Relaxed structures: amorphous Ge32Sb14Si14S40

A learned potential made each cell by melting and quenching, and set its density. DFT then relaxed only the atoms.

A cell of the glass (Ge26S32Sb12Si11), relaxed in r2SCAN-D3:
81
Lattice="13.1833 0 0 0 13.1833 0 0 0 13.1833" pbc="T T T"
S 12.143 1.953 0.192
Ge 6.58 11.366 0.398
S 10.255 11.901 0.407
Ge 12.271 12.849 0.409
S 4.536 6.812 0.537
Ge 7.225 9.036 0.731
Ge 5.623 1.624 1.031
Sb 2.982 1.002 1.235
Ge 3.414 4.912 1.171
Si 12.51 5.29 1.918
S 10.386 5.437 2.138
Ge 5.102 3.603 2.421
Si 5.308 6.981 2.527
S 12.951 12.269 2.497
S 0.412 6.996 2.598
Sb 6.729 12.875 2.554
S 0.148 3.511 2.708
S 6.42 8.781 2.823
S 6.512 5.296 3.04
Si 2.18 5.842 3.075
Sb 4.001 12.408 3.305
S 9.834 10.534 3.458
S 10.437 0.935 3.743
S 3.607 7.335 3.798
Si 11.23 12.125 3.815
Ge 3.509 3.123 4.281
Ge 1.283 4.192 4.643
Ge 6.533 1.909 4.972
S 4.135 0.986 5.149
S 9.018 3.487 5.132
Si 10.411 9.885 5.427
Si 9.599 1.464 5.648
S 11.096 7.919 5.601
S 11.885 11.452 5.741
S 7.884 0.382 6.21
Ge 4.018 4.246 6.462
S 4.797 10.895 6.487
S 7.807 6.332 6.555
Sb 1.557 7.36 6.782
S 8.765 9.834 6.842
Si 8.008 4.296 6.872
S 6.066 3.23 7.026
Sb 4.416 6.897 7.009
S 11.187 1.446 7.1
S 11.526 4.947 7.187
Ge 3.369 12.409 7.419
Ge 9.71 7.583 7.524
Ge 2.193 3.452 8.022
Si 10.796 3.252 8.153
Ge 4.184 9.522 8.156
Ge 9.214 11.769 8.323
Sb 1.55 9.741 8.457
S 8.755 3.501 8.727
Ge 1.085 5.627 8.703
S 5.131 0.104 8.854
Ge 11.871 5.777 9.444
Ge 6.914 11.87 9.49
Sb 4.892 5.918 9.726
S 12.078 3.277 9.968
Ge 3.515 3.258 10.109
Ge 5.633 9.894 10.131
Sb 7.1 7.708 10.233
S 9.88 10.558 10.329
S 10.453 0.71 10.561
Ge 4.54 1.148 10.818
Sb 2.347 6.423 10.888
Ge 2.124 9.086 11.049
Sb 0.48 12.022 11.466
Si 9.56 12.211 11.608
Si 10.934 2.434 11.707
Ge 7.313 12.781 11.735
Ge 6.6 1.944 11.927
Ge 3.065 12.738 12.174
S 9.413 3.835 12.251
Sb 2.144 3.886 12.283
S 0.399 9.739 12.331
S 9.864 7.349 12.35
Sb 4.272 10.313 12.362
Ge 7.574 6.792 12.748
S 12.56 5.339 12.922
Si 10.462 5.533 13.178

A cell of the glass (Ge25S31Sb10Si11), relaxed in r2SCAN-D3:
77
Lattice="12.9466 0 0 0 12.9466 0 0 0 12.9466" pbc="T T T"
S 1.747 1.991 0.138
S 6.091 11.431 0.971
Sb 0.073 9.991 1.164
Sb 8.677 3.286 1.927
Ge 8.447 6.589 1.911
Ge 8.911 9.142 1.911
Ge 4.429 12.765 1.907
S 10.884 6.535 2.13
S 0.356 12.162 2.303
S 5.126 4.786 2.36
Si 7.123 10.547 2.609
S 0.083 3.791 2.708
S 2.31 6.599 2.955
S 5.796 8.888 3.184
Ge 11.037 9.348 3.194
Sb 9.772 0.977 3.261
Ge 6.583 3.456 3.508
S 3.622 11.32 3.525
Ge 5.782 1.111 3.659
Ge 11.185 4.713 3.687
Si 3.884 5.505 3.895
Si 1.166 5.101 3.958
Ge 7.645 12.455 4.105
Si 0.216 11.456 4.308
S 8.251 6.566 4.457
Si 6.471 7.738 4.824
S 1.081 9.561 4.784
S 11.078 11.224 4.773
S 2.719 4.079 4.991
Ge 9.757 3.008 5.167
S 12.582 5.909 5.246
Si 3.14 12.343 5.307
S 1.119 0.119 5.423
Ge 11.99 8.639 5.413
S 4.83 6.552 5.505
S 4.438 1.151 5.604
Ge 7.64 4.443 5.59
S 6.88 8.974 6.506
Ge 7.623 12.262 6.607
S 8.06 1.599 6.836
S 3.652 11.204 7.015
Ge 5.295 12.752 7.397
Sb 11.652 3.004 7.717
Sb 10.025 5.431 8.017
Ge 12 9.145 7.955
Sb 11.482 11.766 8.166
Sb 6.64 7.359 8.351
S 4.663 3.051 8.645
Ge 8.904 11.37 8.602
Ge 9.365 1.835 8.697
S 1.191 8.772 8.684
S 2.297 5.558 9.083
Ge 10.592 7.737 9.45
S 4.614 8.353 9.355
S 8.525 3.957 9.5
Ge 5.249 1.048 9.695
Sb 8.34 9.073 9.916
Si 3.432 4.017 10.068
Ge 12.512 2.215 10.234
Ge 8.225 0.235 10.258
Si 3.485 6.83 10.342
S 2.896 0.451 10.386
Ge 12.042 12.705 10.624
Si 0.929 9.084 10.78
Si 1.957 2.329 10.989
S 4.56 5.305 11.394
Si 9.213 3.848 11.594
Ge 11.773 8.109 11.606
S 2.431 7.936 11.842
Ge 0.754 11.278 11.804
S 11.087 2.863 12.069
S 9.392 5.891 12.053
Sb 10.024 0.035 12.299
S 7.636 2.835 12.557
Ge 2.563 12.826 12.736
Ge 11.635 5.828 12.832
Sb 10.355 10.064 12.785

A cell of the glass (Ge26S33Sb12Si11), relaxed in r2SCAN-D3:
82
Lattice="13.2382 0 0 0 13.2382 0 0 0 13.2382" pbc="T T T"
Ge 12.817 5.801 0.151
Si 7.495 8.835 0.478
Ge 10.07 1.041 0.57
S 11.598 8.798 0.649
S 5.476 9.569 0.662
Ge 7.605 1.498 0.938
Sb 3.317 2.956 1.067
Ge 7.68 6.563 1.215
S 11.265 12.407 1.181
S 6.29 12.923 1.266
Si 12.776 0.681 1.533
Ge 3.33 6.77 1.771
S 11.454 2.326 1.884
S 8.586 9.917 1.995
Si 10.248 8.584 2.277
Ge 5.625 6.113 2.449
Ge 2.065 4.768 2.626
S 9.48 6.593 2.631
Ge 2.707 0.977 2.772
Sb 12.737 5.311 2.811
Ge 5.123 3.789 2.957
Sb 2.449 8.761 3.236
S 0.71 0.225 3.319
Si 6.159 0.165 3.353
Sb 7.343 2.484 3.423
Ge 0.047 7.708 3.928
S 11.433 9.111 3.991
S 4.088 13.12 4.083
S 5.939 7.279 4.348
S 7.275 12.037 4.478
Ge 3.461 4.533 4.665
Ge 3.811 7.006 5.023
S 12.042 3.282 6.491
S 5.943 9.707 6.494
S 12.942 11.575 6.477
S 8.612 3.116 6.572
Sb 0.329 7.355 6.636
Sb 2.791 8.902 6.567
Ge 6.212 12.039 6.58
S 1.96 1.842 6.771
Si 3.413 3.383 6.8
S 5.385 2.408 7.087
Si 10.344 4.036 7.428
S 10.095 6.194 7.384
Ge 12.231 9.608 7.394
Sb 8.634 12.475 7.976
Si 7.065 3.436 8.058
Ge 6.991 8.617 8.093
S 2.932 4.903 8.183
Ge 0.4 2.843 8.271
Sb 9.622 9.877 8.444
Si 0.481 12.138 8.374
S 2.621 12.014 8.534
Sb 6.325 5.842 8.804
S 3.051 8.424 9.078
S 12.808 0.586 9.203
Si 10.038 5.959 9.516
S 10.317 3.793 9.582
S 0.051 10.317 9.569
Si 2.288 10.266 9.732
Ge 7.974 1.976 9.926
Ge 4.408 4.117 9.915
Ge 6.369 9.654 10.242
Sb 7.028 12.33 10.345
Ge 0.597 5.723 10.431
S 11.628 7.071 10.452
Ge 8.055 6.435 10.723
Ge 10.206 10.115 11.199
Si 8.181 8.743 11.487
S 10.699 1.472 11.729
S 2.847 10.643 11.739
Ge 12.264 12.955 11.734
Ge 4.557 9.11 11.848
S 0.121 4.135 12.038
S 3.88 5.072 11.976
S 8.749 11.826 11.957
Sb 6.621 2.819 12.086
S 0.987 7.41 12.233
Ge 3.225 7.1 12.589
Sb 8.608 4.777 12.722
Ge 10.736 6.949 12.735
S 0.787 0.733 13.095

A cell of the glass (Ge25S31Sb10Si11), relaxed in r2SCAN-D3:
77
Lattice="12.9466 0 0 0 12.9466 0 0 0 12.9466" pbc="T T T"
Si 6.595 1.684 0.241
Sb 4.154 11.178 0.444
Ge 7.81 7.143 0.496
S 5.404 6.729 0.565
Ge 8.302 3.306 0.671
Sb 12.574 2.626 0.795
Sb 10.051 1.324 0.904
Ge 2.519 8.874 1.266
Ge 5.063 4.656 1.515
S 9.905 9.387 1.791
Ge 8.407 11.226 1.97
S 6.173 0.828 2.156
S 7.161 4.209 2.497
S 0.989 10.022 2.486
S 10.571 4.582 2.706
Ge 4.41 7.534 2.697
Ge 0.151 1.219 3.038
S 3.666 5.333 3.071
S 2.442 1.35 3.176
S 6.775 10.193 3.322
Si 9.786 8.644 3.757
Ge 6.821 2.273 3.958
S 8.311 7.095 3.98
S 9.139 1.586 4.089
S 3.844 11.289 4.184
Si 10.079 5.958 4.259
S 11.531 7.506 4.259
Si 10.473 3.183 4.357
Si 1.953 10.316 4.356
Si 2.646 0.016 4.796
S 12.426 2.49 4.819
S 9.615 10.131 5.277
Si 7.489 10.312 5.301
S 0.854 11.898 5.338
S 2.007 8.443 5.372
S 9.908 4.595 5.878
S 7.19 12.23 6.229
S 3.52 1.148 6.389
S 6.428 8.768 6.407
S 3.607 10.728 7.546
Ge 2.159 8.839 7.635
S 0.261 1.448 8.042
Si 2.304 1.053 8.153
Ge 5.705 9.851 8.235
Si 7.294 11.632 8.283
Sb 6.859 3.066 8.615
S 9.248 10.878 8.799
Sb 12.688 11.132 8.814
S 9.533 7.134 8.967
Sb 3.686 6.618 9.145
S 10.836 3.947 9.209
S 3.173 2.636 9.288
S 12.896 6.732 9.346
Ge 2.417 11.776 9.291
Sb 5.916 0.487 9.529
Sb 0.789 3.192 9.994
Si 10.993 5.951 9.988
Ge 8.947 3.267 10.262
Ge 5.106 8.613 10.256
Ge 9.509 9.04 10.283
Sb 5.658 4.802 10.576
Si 1.61 6.602 10.81
Ge 11.85 12.788 10.838
Ge 12.052 9.652 10.994
Ge 3.236 10.113 11.114
Ge 9.643 1.034 11.222
Ge 7.397 0.043 11.635
Ge 7.318 8.771 11.585
Ge 3.205 0.325 11.705
Ge 0.716 1.201 11.826
S 1.709 4.904 12.011
Ge 8.578 5.132 11.991
Ge 1.328 8.696 11.963
S 10.786 5.893 12.101
Sb 4.423 2.927 12.448
S 11.465 11.267 12.473
Ge 6.906 10.875 12.83

A cell of the glass (Ge26S33Sb12Si12), relaxed in r2SCAN-D3:
83
Lattice="13.2869 0 0 0 13.2869 0 0 0 13.2869" pbc="T T T"
Sb 12.536 3.805 0.081
Sb 3.368 2.449 0.163
S 12.223 7.749 0.243
Ge 3.056 5.057 0.588
Sb 5.764 9.237 0.673
Ge 4.064 11.3 0.88
S 12.693 10.682 1.87
S 9.927 12.711 1.867
S 9.39 2.701 2.008
Ge 1.005 4.737 1.954
S 2.187 8.203 1.988
Sb 7.382 12.789 1.967
Ge 13.1 1.091 2.114
S 9.538 9.382 2.24
S 9.289 6.042 2.449
Ge 7.372 10.218 2.54
Sb 4.83 5.583 2.647
Ge 4.359 8.209 2.639
Ge 3.504 1.561 2.67
Ge 2.99 12.444 2.762
Si 10.835 10.995 2.869
Si 0.558 12.25 2.869
Ge 10.795 1.274 3.246
Ge 1.336 2.63 3.203
Si 1.481 6.689 3.343
Si 9.65 4.232 3.438
Ge 9.946 7.684 4.1
Sb 5.515 2.371 4.183
S 11.601 4.054 4.364
S 3.092 5.728 4.427
Ge 6.397 13.127 4.473
S 0.188 7.58 4.76
Ge 4.218 11.91 4.802
Ge 7.101 9.755 4.945
S 11.039 11.136 4.991
Sb 4.348 9.25 5.132
Ge 0.073 11.615 5.138
S 7.87 7.702 5.166
S 8.546 3.971 5.288
Ge 1.459 9.425 5.455
Sb 1.311 2.779 5.803
Si 10.454 3.432 6.103
Sb 8.065 11.852 6.135
Ge 3.118 0.26 6.468
Ge 4.008 2.581 6.468
Ge 0.601 0.266 6.64
S 10.415 1.346 6.564
S 1.743 8.871 7.63
S 11.051 4.664 7.719
S 6.58 5.052 8.084
Ge 11.999 1.009 8.2
S 5.894 8.385 8.202
S 5.598 11.82 8.472
Ge 0.355 10.134 8.858
Ge 3.795 13.277 8.973
Si 11.909 3.214 9.073
Si 6.979 6.834 9.181
S 9.019 7.396 9.168
S 0.598 3.696 9.623
Si 5.883 10.019 9.572
S 3.605 4.248 10.019
Si 5.741 4.48 9.97
S 2.05 12.111 9.973
Sb 10.808 0.044 10.391
S 6.395 2.587 10.632
S 11.792 6.31 10.604
S 7.694 10.404 10.659
Ge 4.155 2.033 10.842
S 0.868 8.824 10.757
S 4.218 9.444 10.754
S 10.913 9.703 10.773
Si 9.023 8.71 10.86
Sb 10.379 2.626 11.087
S 6.27 6.198 11.107
Ge 0.416 5.146 11.387
Ge 2.814 6.177 11.528
Si 12.292 8.224 11.485
Si 3.281 11.226 11.456
S 4.711 12.568 12.311
S 8.706 7.752 12.676
Sb 0.718 1.41 12.868
Ge 10.499 6.18 12.942
S 2.176 10.595 13.119

A cell of the glass (Ge26S32Sb12Si11), relaxed in r2SCAN-D3:
81
Lattice="13.1833 0 0 0 13.1833 0 0 0 13.1833" pbc="T T T"
S 0.511 1.935 0.145
Ge 4.186 5.198 0.106
Ge 9.861 11.735 0.342
Si 11.579 1.683 0.48
S 7.86 13.094 0.608
Ge 9.513 9.375 1.177
S 6.668 2.946 1.442
Sb 9.405 5.935 1.452
Ge 5.63 8.976 1.457
S 11.369 12.954 1.453
S 1.346 4.962 1.837
Sb 11.633 7.959 1.85
Si 0.309 3.104 1.933
S 11.369 3.166 2.01
S 4.776 0.04 2.163
Si 6.698 0.962 2.167
Ge 7.724 7.918 2.357
S 4.275 7.904 3.075
Si 2.083 4.285 3.74
S 1.097 2.371 3.764
S 7.822 0.957 4.007
Si 4.671 12.189 4.039
S 4.131 3.965 4.134
S 2.876 11.065 4.067
S 6.111 10.669 4.357
Sb 8.725 4.859 4.452
Si 4.289 9.478 4.46
Sb 11.65 5.205 4.799
Sb 7.742 7.487 5.07
S 1.577 5.756 5.192
Sb 10.972 7.949 5.243
S 4.591 0.482 5.571
Si 6.629 0.93 5.851
Ge 3.573 5.036 6.076
S -0.001 8.843 6.144
Ge 5.312 6.896 6.245
S 4.014 8.75 6.436
S 6.382 2.749 6.928
S 7.777 12.645 6.921
S 1.679 0.111 7.049
Ge 8.38 3.823 6.95
Ge 11.636 4.914 7.45
S 11.621 11.821 7.41
Ge 10.137 6.893 7.695
Si 12.462 9.845 7.855
Sb 10.501 2.561 8.05
Si 0.19 12.57 8.335
Ge 7.995 5.764 8.385
S 5.934 6.637 8.436
Sb 2.929 3.988 8.629
S 4.776 12.055 8.816
Ge 2.186 1.407 8.865
Ge 0.459 5.096 8.926
Si 6.901 12.178 8.851
S 1.338 7.193 8.958
S 7.45 10.102 9.093
Ge 10.964 8.579 9.151
S 0.864 10.635 9.195
S 0.081 0.932 9.793
Si 9.295 9.898 10.179
S 7.658 0.236 10.363
Ge 3.506 13.109 10.425
Ge 10.358 3.579 10.571
Sb 7.904 4.532 10.76
Sb 10.541 12.055 10.926
Ge 2.341 7.355 10.998
Ge 4.397 8.854 11.004
Ge 11.456 7.465 11.248
Sb 12.457 4.977 11.37
S 2.656 5.191 11.634
Ge 13.16 11.002 11.554
S 4.764 1.091 12.11
Ge 9.282 8.405 12.06
Ge 6.308 12.371 12.05
S 10.118 1.903 12.159
Ge 5.671 3.254 12.519
Ge 7.797 6.533 12.468
Ge 2.295 12.005 12.492
Sb 0.233 8.481 12.598
Ge 5.444 7.303 12.793
S 3.359 10.043 12.769
